Relaxed surfaces of BiIn2Te4 (I4/m)

Miller indices refer to the conventional cell with roughly a = 8.5 Å, c = 7.4 Å. A slab's termination, or an adsorbate's site, needn't be the most stable one. Unless it was free, the lattice is the bulk crystal's, which may come from another functional.

A (231) slab (12 Bi, 24 In and 48 Te atoms, net moment 1.3 μB), relaxed in r2SCAN+rVV10 with the first 34 atoms held:
84
Lattice="13.8073 0 0 2.6227 16.5103 0 0 0 27.6357" pbc="T T F"
Te 5.013 13.317 11.469
Te 11.917 13.317 11.469
Bi 7.621 11.536 11.622
Bi 14.525 11.536 11.622
Te 3.325 9.755 11.775
Te 10.229 9.755 11.775
In 7.262 4.723 12.171
In 14.166 4.723 12.171
Te 3.15 5.059 12.435
Te 10.053 5.059 12.435
Te 6.377 7.271 13.004
Te 13.28 7.271 13.004
In 2.264 7.607 13.269
In 9.168 7.607 13.269
Te 6.201 2.575 13.665
Te 13.105 2.575 13.665
Bi 1.905 0.794 13.818
Bi 8.809 0.794 13.818
Te 7.136 15.523 13.971
Te 14.04 15.523 13.971
In 4.169 10.491 14.367
In 11.073 10.491 14.367
Te 6.96 10.827 14.631
Te 13.864 10.827 14.631
Te 3.283 13.039 15.2
Te 10.187 13.039 15.2
In 6.075 13.375 15.465
In 12.978 13.375 15.465
Te 3.108 8.343 15.861
Te 10.012 8.343 15.861
Bi 5.716 6.562 16.014
Bi 12.619 6.562 16.014
Te 1.42 4.781 16.167
Te 8.324 4.781 16.167
Te 4.964 14.569 7.425
Te 12.393 14.707 7.407
Bi 15.782 15.045 7.739
Te 12.224 9.825 8.09
Te 5.311 9.574 8.281
Te 2.177 6.417 8.377
In 2.437 9.246 8.497
In 9.521 9.521 8.453
Te 15.406 12.094 8.515
Te 8.539 12.093 8.628
Te 8.692 6.94 8.779
In 11.433 12.448 8.796
In 4.46 12.167 8.915
Te 6.22 4.133 9.597
Te 13.029 4.232 9.567
In 6.043 15.462 9.914
In 12.821 15.524 10.03
Te 8.775 15.922 9.961
Bi 4.433 6.572 10.072
Bi 11.238 6.661 10.2
Te 15.664 15.791 10.538
Te 2.483 1.491 10.793
Te 9.353 1.564 10.807
In 5.279 1.799 11.06
In 12.131 1.961 11.072
In 8.11 16.137 16.564
In 14.962 16.299 16.576
Te 8.264 0.024 16.829
Te 1.327 0.097 16.843
Te 4.576 2.307 17.097
Bi 9.003 11.437 17.436
In 7.42 2.575 17.606
Bi 2.001 11.527 17.564
Te 11.465 2.177 17.675
In 14.198 2.637 17.721
Te 14.02 13.965 18.039
Te 7.212 13.867 18.069
In 1.973 5.931 18.721
In 8.807 5.65 18.84
Te 11.548 11.158 18.857
Te 11.701 6.005 19.008
Te 4.835 6.004 19.121
In 3.996 8.852 19.138
In 10.719 8.577 19.182
Te 4.256 11.681 19.259
Te 14.929 8.524 19.355
Te 8.017 8.274 19.545
Bi 4.459 3.054 19.896
Te 7.847 3.391 20.228
Te 1.469 3.529 20.211

A (141) slab (6 Bi, 12 In and 24 Te atoms), relaxed in r2SCAN+rVV10 with the first 18 atoms held:
42
Lattice="11.0285 0 0 4.0271 11.6906 0 0 0 26.0977" pbc="T T F"
Te 10.844 11.601 11.015
Te 0.475 0.65 11.102
Te 13.837 8.769 11.113
Te 7.495 9.508 11.2
In 2.834 5.986 11.593
Bi 9.541 7.263 12.078
In 5.22 8.54 12.564
Te 11.587 5.018 12.956
Te 5.246 5.757 13.044
Te 3.552 2.185 13.054
Te 8.239 2.925 13.142
In 7.605 11.094 13.534
Bi 10.285 0.68 14.02
In 5.963 1.957 14.505
Te 5.33 10.125 14.897
Te 8.322 7.293 14.995
Te 10.017 10.865 14.985
Te 13.009 8.032 15.083
Te 8.532 10.701 7.203
Te 13.298 10.802 7.419
Te 5.545 6.992 8.203
In 7.986 8.202 8.225
In 10.837 10.024 8.664
Te 9.077 3.665 9.001
Bi 4.593 9.667 8.96
Te 10.469 7.257 9.071
Te 2.793 4.318 9.316
In 9.061 1.005 9.642
Bi 4.377 1.739 10.261
In 11.374 3.508 10.542
In 8.452 4.435 15.556
Bi 4.422 6.205 15.837
In 10.765 6.94 16.456
Te 6.005 3.624 16.781
Te 9.356 0.688 17.027
Te 10.748 4.279 17.097
Bi 8.232 9.968 17.137
In 13.017 9.61 17.433
Te 3.251 0.954 17.888
In 4.839 11.432 17.871
Te 10.555 8.833 18.678
Te 4.293 8.933 18.894

A (323) slab (8 Bi, 16 In and 32 Te atoms), relaxed in r2SCAN+rVV10 with the first 20 atoms held:
56
Lattice="11.0285 0 0 0.7436 13.6064 0 0 0 27.4065" pbc="T T F"
Te 8.304 4.393 11.552
In 10.579 2.743 11.817
Te 5.782 10.253 11.837
Bi 1.487 11.996 12.234
Te 7.477 0.134 12.631
In 2.68 7.644 12.651
Te 4.955 5.993 12.916
Te 2.79 0.589 13.22
Te 11.297 6.449 13.505
In 5.809 12.545 13.485
Bi 7.001 8.192 13.902
In 8.194 3.84 14.319
Te 2.706 9.936 14.299
Te 10.469 2.189 14.584
Te 9.047 10.392 14.888
Te 5.782 2.644 15.173
In 11.323 8.741 15.153
Bi 1.487 4.388 15.57
In 2.68 0.036 15.987
Te 8.22 6.132 15.967
Te 2.085 11.307 7.305
Te 10.388 4.725 7.62
Bi 5.702 11.162 8.078
In 7.882 5.496 8.309
Te 5.411 4.225 8.383
Te 8.361 12.392 8.374
In 10.787 10.967 8.653
Te 4.288 0.319 8.862
Te 7.204 8.016 9.206
In 2.698 12.703 9.691
Te 2.578 7.917 9.791
Te 10.471 0.471 10.102
Bi 11.275 6.005 10.112
In 5.029 6.445 10.104
Bi 6.366 2.098 10.493
Te 1.962 3.873 10.993
Te 10.514 9.72 11.133
In 8.26 11.414 11.094
Te 5.742 12.138 16.275
Bi 7.921 0.68 16.54
Te 3.515 6.436 16.706
Te 1.036 12.383 16.672
In 5.896 4.864 17.022
Te 2.383 2.277 17.711
In 9.004 9.933 17.709
Bi 2.774 10.33 17.7
In 10.891 4.061 17.942
Te 11.436 8.456 18.006
Te 8.783 2.419 18.628
Te 6.854 8.484 18.689
In 3.18 4.893 19.136
Te 8.627 12.419 19.077
In 6.123 11.081 19.176
Te 5.789 4.419 19.742
Te 3.642 11.754 20.092
Te 0.753 5.092 20.353

A (143) slab (8 Bi, 16 In and 32 Te atoms), relaxed in r2SCAN+rVV10 with the first 20 atoms held:
56
Lattice="6.9036 0 0 2.6227 23.4232 0 0 0 26.8346" pbc="T T F"
In 9.168 21.567 11.482
Te 0.703 0.742 11.795
Te 4.296 10.484 11.944
Te 8.148 13.254 11.865
Te 6.377 21.395 11.874
In 5.357 13.082 12.256
Bi 6.904 8.839 12.643
In 1.547 4.597 13.03
Te 2.608 7.194 13.343
Te 5.659 4.424 13.421
Te 3.15 19.707 13.413
Te 6.201 16.937 13.491
In 7.262 19.534 13.804
Bi 1.905 15.292 14.191
In 3.452 11.049 14.578
Te 4.513 13.647 14.891
Te 2.432 2.736 14.961
Te 7.564 10.876 14.969
Te 8.106 23.389 15.039
In 6.545 2.564 15.352
Te 1.646 14.197 7.387
Te 0.638 1.866 7.559
In 3.179 16.855 7.934
Te 5.791 11.533 7.996
Te 7.175 23.352 8.602
Te 2.366 8.586 8.736
In 5.061 9.073 8.879
Te 3.398 20.774 9.002
In 1.888 0.061 9.224
Bi 3.185 12.274 9.151
Te 7.713 17.807 9.739
Bi 5.772 2.221 9.824
In 7.292 15.04 9.787
Te 6.11 6.923 10.238
Te 4.427 14.835 10.248
Te 2.308 4.026 10.409
In 3.273 6.65 10.61
Bi 5.05 18.949 10.829
Bi 3.759 5.184 16
In 5.539 17.481 16.222
Te 6.499 20.105 16.426
Te 4.382 9.3 16.589
Te 2.703 17.208 16.597
In 1.519 9.091 17.048
Bi 3.041 21.913 17.01
Te 1.098 6.325 17.098
In 4.3 0.648 17.611
Bi 5.633 11.864 17.682
Te 5.41 3.358 17.831
In 3.751 15.06 17.955
Te 6.448 15.54 18.093
Te 1.637 0.779 18.235
Te 3.023 12.6 18.835
In 5.631 7.28 18.899
Te 8.175 22.265 19.275
Te 7.171 9.938 19.447

A (123) slab (6 Bi, 12 In and 24 Te atoms), relaxed in r2SCAN+rVV10 with the first 14 atoms held:
42
Lattice="6.9036 0 0 1.9053 17.8909 0 0 0 25.6057" pbc="T T F"
In 6.545 7.615 11.283
Te 7.606 17.314 11.483
Te 3.754 7.419 11.663
Bi 3.093 10.508 11.79
Te 2.432 13.597 11.916
Te 5.484 3.702 12.096
In 6.545 13.401 12.296
In 4.64 1.296 13.309
Te 5.701 10.995 13.51
Te 1.849 1.1 13.689
Bi 1.188 4.189 13.816
Te 7.431 7.279 13.943
Te 5.484 15.275 14.123
In 4.64 7.082 14.323
Te 3.615 6.628 6.924
In 1.603 3.293 7.219
Te 5.381 2.494 7.673
Te 2.671 16.521 7.823
In 2.735 8.466 8.755
Bi 4.559 4.899 9.113
Te 4.175 10.823 9.135
Te 7.363 5.738 9.404
Te 5.746 13.991 9.629
In 8.386 14.871 9.582
Te 7.507 9.863 9.982
Bi 4.705 16.991 9.971
Te 2.332 2.147 10.061
In 6.505 1.758 10.155
Te 1.947 12.551 15.544
In 4.678 12.939 15.45
Te 3.678 4.834 15.623
Bi 8.386 15.599 15.631
Te 5.439 0.707 15.977
In 4.706 17.717 16.022
Te 3.82 8.96 16.2
Te 7.011 3.876 16.471
Bi 6.623 9.8 16.494
In 1.547 6.233 16.85
Te 3.516 16.067 17.781
Te 5.802 12.204 17.934
In 2.675 11.406 18.385
Te 7.568 8.069 18.682

A (521) slab (8 Bi, 16 In and 32 Te atoms), relaxed in r2SCAN+rVV10 with the first 22 atoms held:
56
Lattice="12.3647 0 0 2.3902 13.4155 0 0 0 27.2999" pbc="T T F"
Bi 11.564 12.392 11.387
In 2.59 6.459 11.764
Te 7.038 11.379 11.757
Te 9.142 7.129 11.948
Te 5.213 7.338 12.334
Te 7.317 3.088 12.525
In 11.764 8.008 12.518
Bi 2.791 2.075 12.895
Te 10.629 1.061 13.266
In 8.573 9.557 13.273
Te 2.759 10.228 13.457
Te 11.195 10.436 13.843
Te 13.299 6.187 14.034
In 5.381 11.106 14.027
Bi 8.773 5.173 14.404
Te 4.247 4.16 14.775
In 14.555 12.655 14.782
Te 8.741 13.326 14.966
Te 2.422 0.119 15.352
In 8.973 0.789 15.536
Te 6.916 9.285 15.543
Bi 2.39 8.271 15.913
Te 1.181 1.57 6.927
Te 5.893 10.789 7.783
In 8.318 12.057 8.447
In 2.846 0.18 8.628
Te 5.451 1.254 8.722
Te 7.537 5.282 8.723
Te 9.422 0.858 8.905
Bi 11.011 6.305 9.119
In 12.128 1.665 9.264
Te 9.968 10.097 9.348
Bi 7.054 8.97 10.002
Te 13.25 8.071 10.099
In 8.859 3.277 10.214
Te 3.193 4 10.511
Te 11.564 4.059 10.86
Te 1.312 0.038 10.997
In 5.838 4.914 10.98
In 5.726 2.334 16.32
Te 10.25 7.21 16.302
Te 12.364 3.189 16.44
Te 8.371 3.248 16.788
In 2.705 3.971 17.086
Te 13.069 12.593 17.201
Bi 6.9 11.694 17.298
Te 3.985 10.566 17.95
In 11.8 5.583 18.034
Bi 0.553 0.943 18.181
Te 2.141 6.389 18.395
Te 4.027 1.965 18.577
Te 6.113 5.993 18.582
In 8.718 7.067 18.673
In 5.635 8.606 18.851
Te 8.06 9.875 19.515
Te 10.383 5.677 20.372

A (103) slab (6 Bi, 12 In and 24 Te atoms), relaxed in r2SCAN+rVV10 with the first 16 atoms held:
42
Lattice="8.3075 0 0 -4.1537 12.9782 0 0 0 27.9369" pbc="T T F"
Te 5.591 6.423 11.421
Bi 0 7.976 11.873
Te 2.716 9.53 12.325
In 0 3.482 12.453
Te -1.618 10.585 12.632
Te 5.772 0.367 13.435
In 4.154 7.47 13.614
Te 1.437 1.421 13.742
Bi 4.154 2.975 14.195
Te -1.437 4.528 14.647
In 0 11.458 14.775
Te 2.536 5.583 14.954
Te -2.536 8.343 15.757
In 0 2.468 15.936
Te 1.437 9.398 16.064
Bi 4.154 10.951 16.516
Te -1.483 6.08 7.408
Te 2.889 7.192 7.836
In 4.805 1.391 8.2
Te -2.588 10.451 8.9
Bi 4.973 4.631 9.023
Te 1.661 11.687 9.114
In 0.488 6.844 9.185
Te 2.304 1.345 9.983
In 4.096 8.481 9.969
Te 6.693 2.55 10.341
Bi 4.302 12.256 10.602
In -0.027 12.549 11.231
Te 1.714 5.306 11.287
Te 6.664 0.563 17.141
Te -1.398 12.4 17.099
In 4.157 6.39 17.17
Bi -0.054 6.159 17.676
Te 1.547 3.487 18.044
Te 5.827 4.489 18.391
In 0.118 10.303 18.402
In 0.531 0.754 19.116
Te 2.417 7.309 19.159
Te -1.396 8.226 19.465
Te 4.15 10.486 19.472
Te 1.754 11.531 20.303
In 4.839 6.161 20.849

A (233) slab (8 Bi, 16 In and 32 Te atoms), relaxed in r2SCAN+rVV10 with the first 21 atoms held:
56
Lattice="11.0285 0 0 -0.7436 13.6064 0 0 0 27.6878" pbc="T T F"
Te 9.726 0.846 11.616
In 4.322 7.06 11.817
Te 6.733 8.497 12.118
Bi 5.514 11.412 12.234
Te 5.039 0.721 12.35
In 7.45 2.159 12.651
Te 2.046 8.373 12.852
Te 4.212 4.65 13.284
In 9.836 10.864 13.485
Te 1.219 12.301 13.786
Bi 0.744 1.61 13.902
Te 10.553 4.525 14.018
In 1.936 5.963 14.319
Te 7.56 12.177 14.52
Te 9.726 8.454 14.952
In 5.065 1.061 15.153
Te 7.477 2.499 15.454
Bi 6.258 5.414 15.57
Te 5.039 8.329 15.686
In 7.45 9.767 15.987
Te 2.79 2.375 16.188
Te 9.734 2.73 7.216
Te 5.449 2.073 7.728
In 1.286 5.473 7.703
Te 9.518 7.135 8.531
Bi 10.245 0.38 8.783
In 6.623 8.725 9.011
Te 4.254 6.305 9.053
In 4.212 13.326 9.162
In 9.385 4.403 9.365
Te 2.03 0.788 9.623
Te 6.77 12.153 9.676
Te 3.334 10.695 9.836
Bi 4.57 3.554 10.037
Te 0.856 4.64 10.659
Te 9.873 10.355 10.709
In 1.153 11.959 11.007
Te 7.235 4.544 11.196
Bi 10.515 7.298 11.327
Te 3.971 12.103 16.374
Bi 1.426 9.566 16.548
In 10.721 4.719 16.846
Te 1.828 6.584 17.088
Te -0.486 11.736 17.323
In 1.635 13.569 17.554
Te 8.372 5.725 17.921
Te 4.911 5.168 18.211
In 5.048 8.033 18.468
Te -0.065 2.486 18.617
In 8.245 2.925 18.57
Te 7.216 9.886 18.818
Te 5.948 1.674 19.246
Bi 4.749 12.188 19.207
Te 2.812 9.577 19.27
In 10.228 13.072 20.147
Te 3 0.034 20.27

A (251) slab (8 Bi, 16 In and 32 Te atoms), relaxed in r2SCAN+rVV10 with the first 21 atoms held:
56
Lattice="12.3647 0 0 -2.3902 13.4155 0 0 0 27.4968" pbc="T T F"
Te 8.118 9.984 11.757
In 6.182 1.286 11.862
Te 8.804 0.295 12.203
Bi 9.574 7.219 12.239
Te 0.369 0.728 12.276
In 0.601 13.153 12.617
Te 11.03 4.455 12.722
Te 1.735 6.886 13.266
In 9.774 11.603 13.371
Bi 3.191 4.121 13.748
Te 0.032 10.613 13.712
Te 3.961 11.045 13.785
In 6.583 10.054 14.126
Te 4.647 1.357 14.231
Te 7.717 3.788 14.775
In 3.392 8.505 14.88
Te 6.014 7.515 15.22
Bi 9.173 1.023 15.257
Te 9.943 7.947 15.294
In 0.2 6.956 15.635
Te 8.239 11.674 15.74
Te 5.029 5.809 7.362
Te 6.563 10.549 8.131
Bi 7.24 4.126 8.279
Te -1.287 11.938 8.514
In 9.396 9.647 8.739
Te 10.807 2.622 8.777
In 6.418 7.843 8.814
Te 9.002 6.697 8.886
Te 0.691 6.845 9.003
In 3.242 6.018 9.648
Bi 8.895 13.178 9.788
In 0.169 4.468 10.313
Te 2.26 12.972 10.272
Te 2.781 3.412 10.638
Bi 4.368 10.589 10.741
Te 6.736 4.013 11.127
In 9.35 2.888 11.222
Te 5.01 7.565 11.274
Te 1.34 0.712 16.207
Bi 0.861 11.703 16.315
In 9.43 5.352 16.437
Te 3.503 4.802 16.767
Te -0.365 4.559 16.942
In 6.108 3.807 17.124
Te 1.781 8.762 17.161
Bi 7.369 8.579 17.624
In 3.02 2.245 18.012
Te 5.654 1.334 18.264
Te 9.607 1.406 18.326
Te 5.08 10.19 18.488
In -0.007 0.494 18.743
Te 7.641 5.757 18.678
In 6.998 12.099 18.839
Te 9.456 11.299 19.691
Te 1.488 2.175 20.289

A (321) slab (6 Bi, 12 In and 24 Te atoms), relaxed in r2SCAN+rVV10 with the first 16 atoms held:
42
Lattice="6.9036 0 0 2.6227 16.5103 0 0 0 27.2344" pbc="T T F"
Te 5.231 11.102 11.221
Te 3.108 7.791 11.622
In 7.262 2.633 11.97
Te 3.15 3.06 11.996
Bi 2.623 12.33 12.519
Te 6.377 5.09 13.042
In 2.264 5.517 13.068
Te 6.418 0.36 13.417
Te 6.918 13.559 13.818
In 4.169 8.401 14.166
Te 6.96 8.828 14.192
Bi 3.811 1.588 14.715
Te 3.283 10.858 15.238
In 6.075 11.285 15.264
Te 3.325 6.128 15.613
Te 1.203 2.816 16.014
Te 5.161 13.119 7.261
Te 5.164 8.23 7.872
Te 8.282 10.218 8.401
Bi 4.118 16.161 8.467
In 2.487 7.7 8.558
In 4.088 10.835 8.568
Te 0.979 5.466 8.986
Te 6.427 1.834 9.333
In 6.203 13.279 9.824
Te 8.924 13.838 9.811
Bi 6.303 7.358 10.565
In 7.949 16.271 10.905
Te 5.173 15.681 11.113
Te 3.882 14.747 16.122
In 8.009 14.157 16.33
Bi 7.034 6.558 16.667
Te 4.411 0.081 17.423
In 0.229 0.639 17.409
Te 6.909 12.084 17.902
Te 5.456 8.45 18.248
In 2.345 3.082 18.667
In 3.947 6.217 18.678
Te 5.054 3.698 18.833
Bi 4.936 14.27 18.769
Te 1.268 5.686 19.362
Te 1.268 0.797 19.972

A (321) slab (6 Bi, 12 In and 24 Te atoms, net moment 0.6 μB), relaxed in r2SCAN+rVV10 with the first 16 atoms held:
42
Lattice="6.9036 0 0 2.6227 16.5103 0 0 0 27.2344" pbc="T T F"
Te 5.231 11.102 11.221
Te 3.108 7.791 11.622
In 7.262 2.633 11.97
Te 3.15 3.06 11.996
Bi 2.623 12.33 12.519
Te 6.377 5.09 13.042
In 2.264 5.517 13.068
Te 6.418 0.36 13.417
Te 6.918 13.559 13.818
In 4.169 8.401 14.166
Te 6.96 8.828 14.192
Bi 3.811 1.588 14.715
Te 3.283 10.858 15.238
In 6.075 11.285 15.264
Te 3.325 6.128 15.613
Te 1.203 2.816 16.014
Te 5.168 13.148 7.276
Te 5.088 8.239 7.718
Te 8.297 10.293 8.385
In 2.438 7.758 8.498
Bi 4.109 16.155 8.459
In 4.117 10.819 8.551
Te 1.207 5.374 8.824
Te 6.415 1.858 9.338
In 6.193 13.286 9.843
Te 8.917 13.862 9.82
Bi 6.079 6.907 10.341
In 7.943 16.293 10.902
Te 5.169 15.704 11.112
Te 3.894 14.753 16.125
In 8.022 14.163 16.32
Bi 7.061 6.624 16.64
Te 4.424 0.073 17.434
In 0.242 0.642 17.424
Te 6.926 12.089 17.896
Te 5.445 8.469 18.247
In 2.346 3.104 18.666
In 3.966 6.217 18.666
Te 5.061 3.7 18.833
Bi 4.952 14.256 18.767
Te 1.294 5.712 19.362
Te 1.288 0.82 19.979

A (132) slab (10 Bi, 20 In and 40 Te atoms), relaxed in r2SCAN+rVV10 with the first 22 atoms held:
70
Lattice="6.9036 0 0 1.4349 34.0823 0 0 0 24.0652" pbc="T T F"
Te 5.659 3.632 10.279
Te 6.377 20.673 10.279
Te 2.608 6.398 10.453
Te 3.325 23.439 10.453
Te 6.201 16.087 11.485
Te 6.918 33.128 11.485
Te 2.432 1.811 11.659
Te 3.15 18.853 11.659
In 6.545 1.604 12.033
In 3.452 10.125 12.033
Bi 1.905 14.385 12.033
In 7.262 18.645 12.033
In 4.169 27.166 12.033
Bi 2.623 31.426 12.033
Te 0.661 9.917 12.406
Te 1.378 26.958 12.406
Te 4.513 12.683 12.58
Te 5.231 29.724 12.58
Te 0.485 5.331 13.613
Te 1.203 22.372 13.613
Te 4.338 8.097 13.786
Te 5.055 25.138 13.786
Te 6.329 6.688 7.135
Te 7.046 23.729 7.135
Te 2.744 3.266 7.308
Te 3.462 20.307 7.308
Te 0.023 0.505 7.556
Te 0.741 17.546 7.556
Te 4.2 14.54 8.194
Te 4.917 31.581 8.194
In 4.174 5.595 8.275
In 4.892 22.637 8.275
In 6.888 15.103 8.472
In 7.606 32.144 8.472
Bi 4.38 1.259 8.867
Bi 5.097 18.301 8.867
Te 4.253 9.762 9.351
Te 1.085 12.729 9.434
Te 4.97 26.803 9.351
Te 1.803 29.771 9.434
Bi 6.808 8.082 9.687
In 5.162 12.397 9.731
Bi 7.525 25.123 9.687
In 5.88 29.438 9.731
In 1.581 3.84 9.871
In 2.298 20.882 9.871
In 1.512 7.888 14.194
In 2.23 24.929 14.194
In 5.552 16.373 14.335
In 6.27 33.414 14.335
Bi 3.189 3.647 14.378
Bi 3.907 20.688 14.378
Te 2.725 16.04 14.631
Te 3.443 33.081 14.631
Te 5.744 1.967 14.714
Te 6.462 19.008 14.714
Bi 5.617 10.469 15.198
Bi 6.334 27.51 15.198
In 3.826 13.667 15.593
In 4.543 30.708 15.593
In 5.822 6.133 15.79
In 6.54 23.174 15.79
Te 6.514 14.23 15.871
Te 7.232 31.271 15.871
Te 3.07 11.224 16.51
Te 3.787 28.265 16.51
Te 7.252 8.463 16.757
Te 7.97 25.504 16.757
Te 3.668 5.041 16.93
Te 4.385 22.082 16.93

A (114) slab (12 Bi, 24 In and 48 Te atoms), relaxed in r2SCAN+rVV10 with the first 36 atoms held:
84
Lattice="13.6267 0 0 -3.4976 21.2017 0 0 0 24.8562" pbc="T T F"
In 11.878 4.091 10.695
Te 5.289 4.844 10.658
Te 7.372 8.638 10.733
In 0.784 9.391 10.695
In 3.316 14.691 10.695
Te 10.354 15.445 10.658
Te -1.19 19.239 10.733
In 5.848 19.992 10.695
Te 5.606 0.435 11.333
Te 10.671 11.036 11.333
Bi 7.597 2.881 11.562
Bi -0.965 13.482 11.562
Te 9.588 5.326 11.791
Te 1.025 15.927 11.791
In 3.316 1.671 12.428
In 5.848 6.971 12.428
Te -0.741 7.725 12.39
In 8.38 12.272 12.428
In -2.714 17.572 12.428
Te 4.324 18.326 12.39
Te 9.905 0.918 12.466
Te 1.342 11.518 12.466
Te -0.424 3.316 13.065
Te 4.641 13.917 13.065
Bi 1.567 5.762 13.294
Bi 6.632 16.362 13.294
Te 3.558 8.207 13.523
Te 8.622 18.808 13.523
Te 1.792 0.005 14.123
Te 6.856 10.606 14.123
Te 3.875 3.798 14.198
In 10.913 4.552 14.161
In -0.182 9.852 14.161
Te 8.939 14.399 14.198
In 2.351 15.153 14.161
In 4.883 20.453 14.161
Te 9.276 6.791 7.278
In 2.372 9.964 7.258
Te 0.714 17.392 7.278
In 7.436 20.565 7.258
Te -0.781 9.672 8.224
Te 4.284 20.273 8.224
In 5.805 1.32 8.592
In 10.87 11.921 8.592
Te 8.195 3.048 8.74
Te -0.367 13.649 8.74
Te -0.33 5.802 9.073
Te 4.735 16.402 9.073
Te 11.634 1.737 9.171
Te 3.072 12.338 9.171
In 7.504 6.079 9.3
In -1.058 16.68 9.3
Bi 11.067 7.617 9.418
Bi 2.505 18.218 9.418
Te 3.246 8.397 9.721
Te 8.31 18.998 9.721
Te 1.855 2.228 10.122
Te 6.919 12.829 10.122
Bi 13.445 0.257 10.954
Bi 4.882 10.858 10.954
Bi 9.346 8.385 13.902
Bi 0.784 18.986 13.902
Te 7.309 6.414 14.734
Te -1.253 17.015 14.734
Te 5.918 0.245 15.135
Te 10.983 10.846 15.135
Bi 11.724 1.026 15.438
Bi 3.162 11.626 15.438
In 1.66 2.563 15.557
In 6.724 13.164 15.557
Te 11.157 6.905 15.686
Te 2.595 17.506 15.686
Te 9.494 2.841 15.783
Te 0.932 13.442 15.783
Te 0.969 5.594 16.116
Te 6.034 16.195 16.116
In 3.359 7.322 16.264
In 8.424 17.923 16.264
Te 1.383 9.571 16.632
Te 6.447 20.172 16.632
Te -0.112 1.852 17.578
In 11.857 9.279 17.598
Te 4.952 12.452 17.578
In 3.295 19.88 17.598

A (143) slab (8 Bi, 16 In and 32 Te atoms), relaxed in r2SCAN+rVV10 with the first 21 atoms held:
56
Lattice="6.9036 0 0 2.6227 23.4232 0 0 0 26.7729" pbc="T T F"
Bi 4.998 2.387 11.104
In 9.168 21.567 11.491
Te 0.703 0.742 11.804
Te 8.148 13.254 11.874
Te 6.377 21.395 11.882
Te 4.296 10.484 11.952
In 5.357 13.082 12.265
Bi 6.904 8.839 12.652
In 1.547 4.597 13.039
Te 5.659 4.424 13.43
Te 2.608 7.194 13.351
Te 3.15 19.707 13.421
Te 6.201 16.937 13.5
In 7.262 19.534 13.813
Bi 1.905 15.292 14.199
In 3.452 11.049 14.586
Te 4.513 13.647 14.899
Te 2.432 2.736 14.969
Te 7.564 10.876 14.978
Te 8.106 23.389 15.048
In 6.545 2.564 15.36
Te 4.935 18.125 6.808
Te 1.722 14.451 7.402
Te 5.902 11.664 8.017
In 2.903 17.002 8.096
Te 6.186 23.181 8.228
Te 6.173 2.8 8.522
Te 2.459 8.647 8.689
Te 2.591 21.269 8.702
In 5.136 9.193 8.87
In 0.993 0.598 9.001
Bi 5.423 20.394 8.957
Bi 3.312 12.471 9.15
In 7.327 15.134 9.872
Te 8.082 17.799 10.082
Te 6.191 7.007 10.179
Te 4.477 14.96 10.328
Te 2.498 4.138 10.385
In 3.363 6.818 10.654
Bi 4.018 21.889 15.738
In 5.523 17.431 16.215
Te 7.46 6.48 16.411
Te 4.223 9.171 16.543
Te 6.451 20.094 16.459
Te 2.706 17.128 16.624
In 1.361 9.066 17.091
Bi 2.942 4.713 17.231
In 4.099 0.9 17.293
Bi 5.524 11.578 17.795
In 3.823 14.935 17.937
Te 5.675 3.097 17.985
Te 6.476 15.585 18.106
In 5.182 6.575 18.27
Te 4.421 23.406 18.289
Te 2.969 12.541 18.907
Te 7.016 9.74 19.504

A (231) slab (6 Bi, 12 In and 24 Te atoms), relaxed in r2SCAN+rVV10 with the first 16 atoms held:
42
Lattice="6.9036 0 0 2.6227 16.5103 0 0 0 27.4828" pbc="T T F"
Te 5.013 13.317 11.469
Bi 7.621 11.536 11.622
Te 3.325 9.755 11.775
In 7.262 4.723 12.171
Te 3.15 5.059 12.435
Te 6.377 7.271 13.004
In 2.264 7.607 13.269
Te 6.201 2.575 13.665
Bi 1.905 0.794 13.818
Te 7.136 15.523 13.971
In 4.169 10.491 14.367
Te 6.96 10.827 14.631
Te 3.283 13.039 15.2
In 6.075 13.375 15.465
Te 3.108 8.343 15.861
Bi 5.716 6.562 16.014
Te 5.118 14.657 7.459
Bi 9.219 15.417 7.657
Te 5.153 9.561 8.157
In 2.31 9.46 8.531
Te 8.495 12.201 8.48
Te 1.888 6.723 8.671
In 4.464 12.194 8.905
Te 6.165 4.236 9.573
Bi 4.366 6.766 10.124
In 5.975 15.501 10.065
Te 8.796 15.803 10.483
Te 2.484 1.57 10.68
In 5.245 1.982 11.051
Te 1.335 4.836 16.195
In 8.072 16.325 16.55
Te 1.334 0.18 16.763
Bi 2.059 11.485 17.436
Te 4.478 2.174 17.553
In 7.193 2.693 17.831
Te 7.238 13.942 18.018
In 1.983 5.666 18.859
Te 4.593 11.244 18.877
Te 4.853 6.128 19.01
In 3.753 8.658 19.133
Te 7.976 8.288 19.503
Te 1.19 3.486 20.306
